Relaxed structures from a DFT study of an O vacancy holding one H in amorphous In-Ga oxide (In:Ga = 3:1)

They can include metastable forms and reference structures, such as a clean host or a free molecule. Learned potentials proposed many of the starting structures, and made any amorphous part.

A periodic cell (Ga18HIn54O107, charge +1), relaxed in HSE06:
180
Lattice="13.2832 0 0 0 13.2832 0 0 0 13.2832" pbc="T T T"
O 11.363 9.029 0.033
In 0.73 2.522 0.061
O 7.075 4.743 0.06
In 10.908 2.178 0.164
O 4.159 4.713 0.182
O 5.19 2.245 0.288
O 12.809 5.219 0.334
O 5.675 7.526 0.338
O 12.85 11.23 0.323
O 10.225 11.596 0.27
In 12.108 7.207 0.719
O 5.207 12.646 0.937
In 9.333 5.582 1.218
Ga 11.257 10.402 1.242
Ga 9.247 12.969 1.197
In 3.85 0.985 1.431
O 3.166 8.796 1.417
Ga 8.421 8.844 1.542
O 2.18 12.902 1.481
O 12.397 2.836 1.574
In 6.746 3.344 1.633
O 1.754 5.948 1.573
O 10.587 0.824 1.712
O 7.635 1.445 1.657
O 6.913 9.818 1.834
In 2.942 10.946 1.868
O 8.156 7.113 1.982
O 1.777 3.232 2.121
In 5.211 8.507 2.105
In 0.174 12.497 2.057
In 3.39 4.694 2.154
O 10.958 6.56 2.304
In 0.057 4.628 2.389
In 6.417 11.694 2.447
O 9.921 9.51 2.451
O 8.216 4.495 2.692
O 1.151 10.713 2.727
O 5.078 3.635 2.813
In 2.099 7.643 2.814
O 11.811 11.308 2.81
O 4.633 10.579 2.92
O 8.618 12.333 2.879
O 3.914 6.539 3.018
O 3.413 1.168 3.414
In 11.67 1.859 3.355
H 13.156 5.795 3.614
O 13.263 0.529 3.695
In 7.98 0.98 3.756
In 7.475 6.159 3.774
In 10.601 7.896 3.838
O 6.118 13.174 3.847
O 6.125 7.887 3.909
O 0.459 8.042 4.014
In 10.094 11.267 4.023
In 1.668 2.294 4.089
In 0.001 10.076 4.224
O 9.841 1.99 4.309
O 12.96 3.223 4.374
O 3.467 8.65 4.485
Ga 4.466 0.211 4.561
Ga 4.519 7.04 4.707
O 8.737 7.733 4.81
Ga 4.428 10.222 4.81
O 7.111 2.533 4.88
In 5.147 3.492 4.905
O 11.379 9.581 4.915
O 3.027 3.797 5.01
O 5.674 5.568 4.961
O 6.3 10.401 4.987
Ga 7.295 8.841 5.228
O 3.756 11.95 5.244
O 11.36 6.762 5.404
In 8.991 3.468 5.458
O 8.81 10.382 5.481
O 8.259 5.344 5.568
O 0.532 11.337 5.739
O 11.007 12.332 5.714
In 13.109 0.038 5.899
O 8.237 0.186 5.905
O 4.645 1.539 5.864
O 1.583 1.338 5.97
In 0.006 7.142 5.965
O 3.501 6.702 6.328
In 7.327 11.656 6.313
In 12.43 3.697 6.443
O 0.631 5.222 6.369
O 11.869 1.656 6.519
In 9.688 6.61 6.63
O 6.504 7.933 6.679
O 4.278 9.767 6.73
In 10.079 0.659 6.843
In 2.601 4.868 6.788
O 1.255 8.722 6.775
In 10.504 10.221 6.756
In 6.713 1.577 6.876
Ga 3.11 1.696 6.926
O 10.469 4.46 6.858
In 6.507 5.789 6.909
O 5.95 3.712 7.008
Ga 3.054 8.379 7.011
Ga 0.667 10.451 7.331
In 3.94 11.814 7.342
O 5.889 12.787 7.281
O 8.77 2.37 7.365
O 10.215 8.368 7.73
O 3.14 3.212 7.971
O 7.444 10.449 8.043
O 13.208 12.739 8.031
O 12.308 10.077 8.149
O 3.288 0.358 8.162
O 8.285 5.979 8.174
O 12.737 6.995 8.152
O 9.922 11.666 8.207
In 5.786 9.184 8.3
O 2.103 11.07 8.258
O 12.928 3.879 8.598
In 9.147 4.067 8.587
O 5.378 5.748 8.754
O 3.649 8.344 8.829
Ga 11.725 8.364 8.801
O 6.202 1.655 8.897
In 5.458 3.555 9.094
O 2.092 5.418 9.065
Ga 0.178 5.62 9.109
O 4.807 11.089 9.207
In 11.672 12.082 9.201
In 1.561 13.2 9.181
O 10.783 0.872 9.252
Ga 8.54 11.05 9.349
In 5.849 13.001 9.484
Ga 7.112 6.287 9.841
O 6.771 8.176 9.811
In 12.133 2.413 9.885
In 2.115 3.401 9.907
O 7.354 4.242 9.877
O 7.918 12.692 9.947
O 0.882 1.731 9.977
In 3.806 6.565 9.963
In 2.97 10.231 9.986
O 10.265 3.703 10.312
In 9.167 0.885 10.629
O 11.504 8.453 10.588
O 4.085 3.382 10.673
O 9.242 10.296 10.84
O 2.368 12.271 10.784
O 13.098 5.694 10.895
O 1.379 9.437 11.014
O 8.514 6.353 11.09
O 12.273 11.599 11.059
O 5.617 6.338 11.237
O 4.241 9.421 11.524
O 5.323 13.232 11.466
In 9.707 8.043 11.578
In 8.304 4.125 11.717
O 7.969 2.009 11.83
O 2.862 6.851 11.758
In 6.135 8.496 11.778
In 11.478 4.86 11.891
In 12.826 9.599 11.87
O 12.317 2.875 11.97
O 6.611 10.501 11.987
O 10.579 0.57 12.136
O 1.872 3.847 12.104
In 4.834 11.44 12.332
Ga 8.385 10.85 12.409
Ga 3.768 3.136 12.483
In 1.288 5.862 12.6
Ga 11.796 12.51 12.605
In 1.805 12.814 12.638
In 2.557 8.741 12.651
O 10.486 6.487 12.819
In 6.593 0.795 12.929
O 2.683 1.577 13.004
Ga 5.56 5.793 12.983
O 8.54 9.034 13.009
O 2.922 11.013 13.085
O 9.845 3.944 13.209
O 0.587 7.957 13.181
O 13.255 0.446 13.266
O 7.939 12.491 13.265

A periodic cell (Ga18HIn54O107, charge +1), relaxed in r2SCAN:
180
Lattice="13.2832 0 0 0 13.2832 0 0 0 13.2832" pbc="T T T"
O 6.923 4.729 0.048
In 0.696 2.645 0.138
O 11.746 8.962 0.119
In 10.77 2.128 0.223
O 5.227 2.35 0.263
O 3.912 4.788 0.269
O 5.78 7.502 0.318
O 13.059 5.024 0.38
O 12.498 11.525 0.381
O 9.737 11.144 0.545
O 1.114 7.424 0.597
In 12.365 7.11 0.832
O 5.417 12.717 0.981
Ga 9.216 12.851 1.152
Ga 11.261 10.363 1.252
In 9.53 5.475 1.359
Ga 8.538 8.84 1.393
O 3.232 8.874 1.392
In 3.95 1.071 1.491
O 2.244 12.952 1.504
O 10.587 0.649 1.711
O 7.649 1.492 1.667
O 12.173 2.833 1.662
In 6.715 3.384 1.652
O 6.999 9.794 1.694
In 2.957 10.98 1.838
O 8.412 7.101 1.97
In 5.226 8.5 2.037
In 0.192 12.536 2.018
O 1.673 3.129 2.058
In 3.234 4.645 2.434
O 10.081 9.27 2.4
O 11.341 6.176 2.46
In 13.063 4.579 2.587
O 1.122 10.704 2.641
In 6.46 11.615 2.571
O 8.227 4.486 2.724
In 1.999 7.707 2.704
O 4.998 3.528 2.801
O 3.983 6.611 2.786
O 4.659 10.566 2.89
O 11.81 11.276 2.853
O 8.56 12.317 2.879
O 1.45 5.704 2.964
In 11.576 1.756 3.399
O 3.405 1.164 3.454
O 0.028 0.597 3.665
In 7.497 6.202 3.735
In 7.95 0.987 3.752
In 10.711 7.848 3.84
O 6.156 7.905 3.86
O 0.236 8.085 3.923
O 6.108 13.151 3.939
In 1.611 2.235 4.035
In 10.125 11.357 4.078
In 13.229 10.136 4.196
O 9.773 2.03 4.295
O 12.828 3.333 4.351
O 3.397 8.633 4.394
Ga 4.439 0.191 4.601
Ga 4.461 7.032 4.561
O 2.994 3.849 4.837
O 8.792 7.747 4.819
Ga 4.384 10.195 4.759
O 7.071 2.534 4.889
In 5.127 3.474 4.9
O 5.631 5.582 4.866
O 6.28 10.401 4.893
O 11.327 9.618 5.016
Ga 7.314 8.854 5.176
O 3.673 11.914 5.192
O 11.37 6.702 5.425
O 8.762 10.419 5.426
In 8.945 3.467 5.497
O 8.224 5.357 5.548
O 11.018 12.683 5.472
O 0.518 11.375 5.715
In 13.051 0.079 5.932
O 8.199 0.207 5.921
O 4.572 1.548 5.885
In 0.016 7.193 5.944
O 1.506 1.407 5.983
O 3.481 6.71 6.246
In 7.243 11.688 6.251
O 0.598 5.246 6.35
In 12.411 3.74 6.522
In 9.663 6.558 6.646
O 11.863 1.728 6.713
In 2.58 4.869 6.677
O 6.549 7.961 6.652
O 1.229 8.754 6.746
O 4.274 9.733 6.658
In 6.463 5.825 6.849
In 10.312 10.021 6.806
In 10.035 0.648 6.95
In 6.663 1.565 6.883
O 10.439 4.463 6.913
Ga 3.054 1.65 6.964
O 5.889 3.765 6.962
Ga 3.033 8.373 6.986
O 5.768 12.761 7.213
Ga 0.562 10.503 7.33
In 3.846 11.752 7.302
O 8.707 2.376 7.393
O 3.072 3.231 7.911
O 10.147 8.247 7.86
O 7.49 10.407 7.97
O 9.877 11.751 7.964
O 13.096 12.585 7.997
O 12.204 10.038 8.147
O 3.183 0.297 8.182
O 8.236 5.937 8.175
O 12.724 6.991 8.176
In 5.811 9.158 8.298
O 2.054 11.003 8.259
O 13.058 3.89 8.712
In 9.117 4.034 8.652
O 5.381 5.802 8.718
O 5.892 1.695 8.802
O 3.708 8.337 8.781
Ga 11.728 8.343 8.854
In 5.381 3.636 9.059
O 2.105 5.465 9.081
Ga 0.219 5.675 9.169
O 4.798 11.048 9.164
Ga 8.45 11.303 9.202
In 11.51 11.987 9.241
In 1.424 13.062 9.198
O 10.696 0.767 9.346
In 5.615 13.064 9.446
O 7.742 12.953 9.54
In 2.023 3.351 9.818
Ga 7.128 6.247 9.826
O 6.876 8.146 9.802
In 12.065 2.347 9.873
O 7.308 4.208 9.891
O 0.809 1.628 9.957
In 3.819 6.572 9.953
In 3.002 10.171 9.999
O 10.383 3.759 10.286
O 11.46 8.638 10.632
O 4.025 3.479 10.653
O 9.514 11.178 10.707
O 1.394 9.124 10.803
O 2.379 12.183 10.75
In 9.083 0.525 10.856
O 12.616 11.745 10.946
O 13.069 5.853 10.959
O 8.599 6.21 11.084
O 5.634 6.304 11.232
O 5.303 13.26 11.486
In 9.874 7.754 11.627
O 4.334 9.407 11.562
In 8.225 4.109 11.77
O 2.956 6.878 11.791
In 6.259 8.47 11.777
In 12.976 9.781 11.821
O 6.837 10.519 11.803
O 8.061 2.019 11.859
In 11.543 4.761 11.922
O 12.264 2.787 12.023
O 1.805 3.785 11.97
O 10.669 0.477 12.21
Ga 8.581 10.877 12.334
In 5.079 11.408 12.371
Ga 12.178 12.799 12.405
Ga 3.752 3.209 12.476
In 1.392 5.774 12.458
In 2.142 12.98 12.596
In 2.535 8.785 12.667
O 8.623 8.916 12.78
O 8.16 12.748 12.876
In 6.603 0.877 12.952
O 2.782 1.672 13.05
Ga 5.402 5.79 12.999
O 10.7 6.411 12.978
O 3.172 11.168 13.07
O 0.238 0.55 13.176
O 9.815 3.942 13.225
H 1.024 9.944 13.158

A periodic cell (Ga18HIn54O107, charge +1), relaxed in HSE06:
180
Lattice="13.2832 0 0 0 13.2832 0 0 0 13.2832" pbc="T T T"
O 6.928 4.705 0.03
In 0.703 2.626 0.118
O 11.808 8.984 0.134
In 10.764 2.15 0.269
O 5.219 2.33 0.284
O 3.937 4.777 0.262
O 5.761 7.496 0.313
O 13.041 5.036 0.374
O 12.531 11.602 0.472
O 1.107 7.412 0.58
O 9.783 11.146 0.554
In 12.362 7.114 0.821
O 5.394 12.711 0.966
Ga 9.278 12.842 1.14
Ga 11.299 10.365 1.257
In 9.538 5.488 1.371
Ga 8.551 8.834 1.408
O 3.224 8.869 1.375
In 3.938 1.014 1.459
O 2.196 12.93 1.496
O 7.612 1.541 1.688
O 12.192 2.825 1.668
In 6.702 3.408 1.658
O 7.011 9.773 1.735
O 10.5 0.746 1.823
In 2.956 10.962 1.818
O 1.669 3.132 2.043
O 8.41 7.095 1.971
In 5.222 8.499 2.034
In 0.216 12.486 2.122
In 3.241 4.655 2.396
O 10.094 9.264 2.413
O 11.346 6.196 2.452
In 6.462 11.613 2.528
In 13.085 4.573 2.562
O 8.236 4.502 2.74
In 2.005 7.699 2.695
O 1.176 10.695 2.73
O 5.014 3.616 2.814
O 3.972 6.625 2.791
O 1.465 5.696 2.919
O 4.66 10.564 2.875
O 11.833 11.219 2.889
O 8.565 12.307 2.866
O 3.411 1.165 3.414
In 11.578 1.782 3.418
O 0.019 0.611 3.678
In 7.924 0.975 3.713
In 7.49 6.22 3.731
In 10.703 7.841 3.852
O 6.152 7.9 3.855
O 6.085 13.154 3.863
In 1.625 2.235 4.01
O 0.279 8.063 3.95
In 10.109 11.298 4.048
In 13.237 10.094 4.231
O 12.811 3.357 4.334
O 3.422 8.64 4.41
O 9.799 1.966 4.457
Ga 4.441 0.194 4.569
Ga 4.458 7.034 4.561
O 7.062 2.534 4.85
O 2.994 3.829 4.838
O 8.787 7.755 4.809
Ga 4.401 10.204 4.756
In 5.129 3.497 4.898
O 5.628 5.599 4.888
O 6.292 10.397 4.904
O 11.332 9.59 5.03
Ga 7.307 8.845 5.18
O 3.704 11.922 5.199
O 11.366 6.708 5.435
O 11.042 12.64 5.406
In 8.871 3.516 5.459
O 8.205 5.4 5.547
O 8.781 10.418 5.452
O 0.499 11.357 5.733
O 8.133 0.186 5.848
In 13.084 0.065 5.931
O 1.528 1.396 5.939
O 4.587 1.55 5.851
In 0.011 7.185 5.961
O 3.463 6.7 6.243
O 0.585 5.239 6.346
In 7.252 11.658 6.273
In 12.374 3.753 6.505
In 10.013 0.777 6.558
In 2.562 4.861 6.642
O 11.883 1.714 6.654
In 9.659 6.567 6.651
O 6.552 7.969 6.666
O 1.242 8.741 6.742
O 4.286 9.743 6.666
In 10.347 10.042 6.817
In 6.652 1.563 6.859
Ga 3.065 1.668 6.926
O 10.402 4.462 6.878
In 6.454 5.837 6.863
O 5.916 3.765 6.951
Ga 3.049 8.376 6.973
O 5.794 12.758 7.219
O 8.7 2.378 7.335
Ga 0.592 10.478 7.339
In 3.872 11.763 7.305
O 10.169 8.253 7.839
O 3.072 3.245 7.877
O 7.487 10.435 8.01
O 9.921 11.734 7.99
O 13.146 12.631 8.002
O 3.188 0.31 8.131
O 8.232 5.927 8.177
O 12.743 7 8.185
O 12.238 10.041 8.155
O 2.08 11.011 8.243
In 5.814 9.174 8.302
In 9.118 4.019 8.632
O 12.931 3.91 8.661
O 5.372 5.777 8.726
O 5.872 1.688 8.765
O 3.714 8.33 8.771
Ga 11.735 8.349 8.849
In 5.413 3.626 9.058
O 2.076 5.426 9.113
Ga 0.188 5.642 9.158
O 4.801 11.063 9.173
Ga 8.495 11.338 9.204
In 11.555 12.079 9.207
In 1.468 13.123 9.18
In 5.684 13.062 9.443
O 10.812 0.768 9.609
O 7.789 12.986 9.56
In 2.102 3.358 9.83
Ga 7.119 6.24 9.834
O 6.831 8.137 9.81
O 0.852 1.703 9.899
In 12.092 2.392 9.913
O 7.32 4.194 9.89
In 3.8 6.573 9.936
In 2.986 10.187 9.988
O 10.34 3.792 10.301
O 11.438 8.593 10.628
O 4.062 3.444 10.663
O 2.338 12.187 10.735
O 1.383 9.13 10.775
O 9.448 11.198 10.767
In 9.126 0.481 10.931
O 13.052 5.805 10.951
O 12.507 11.695 10.985
O 8.57 6.21 11.095
O 5.605 6.301 11.227
O 5.357 13.253 11.471
In 9.84 7.742 11.619
O 4.277 9.416 11.553
In 8.246 4.082 11.759
O 2.912 6.871 11.757
In 6.166 8.458 11.761
In 12.957 9.757 11.77
O 8.084 1.995 11.886
In 11.518 4.77 11.935
O 6.793 10.456 11.926
O 12.227 2.801 12.043
O 1.824 3.778 11.991
O 10.585 0.4 12.44
In 1.364 5.763 12.434
Ga 8.553 10.856 12.381
In 5.063 11.429 12.358
Ga 12.157 12.789 12.428
Ga 3.767 3.186 12.49
In 2.498 8.768 12.65
In 2.101 12.962 12.587
O 8.683 8.926 12.814
O 0.25 0.591 13.006
In 6.613 0.882 12.971
O 2.793 1.642 13.043
Ga 5.42 5.777 12.993
O 10.693 6.427 12.975
O 8.106 12.702 12.963
H 1.011 9.964 13.117
O 3.174 11.199 13.066
O 9.811 3.955 13.25
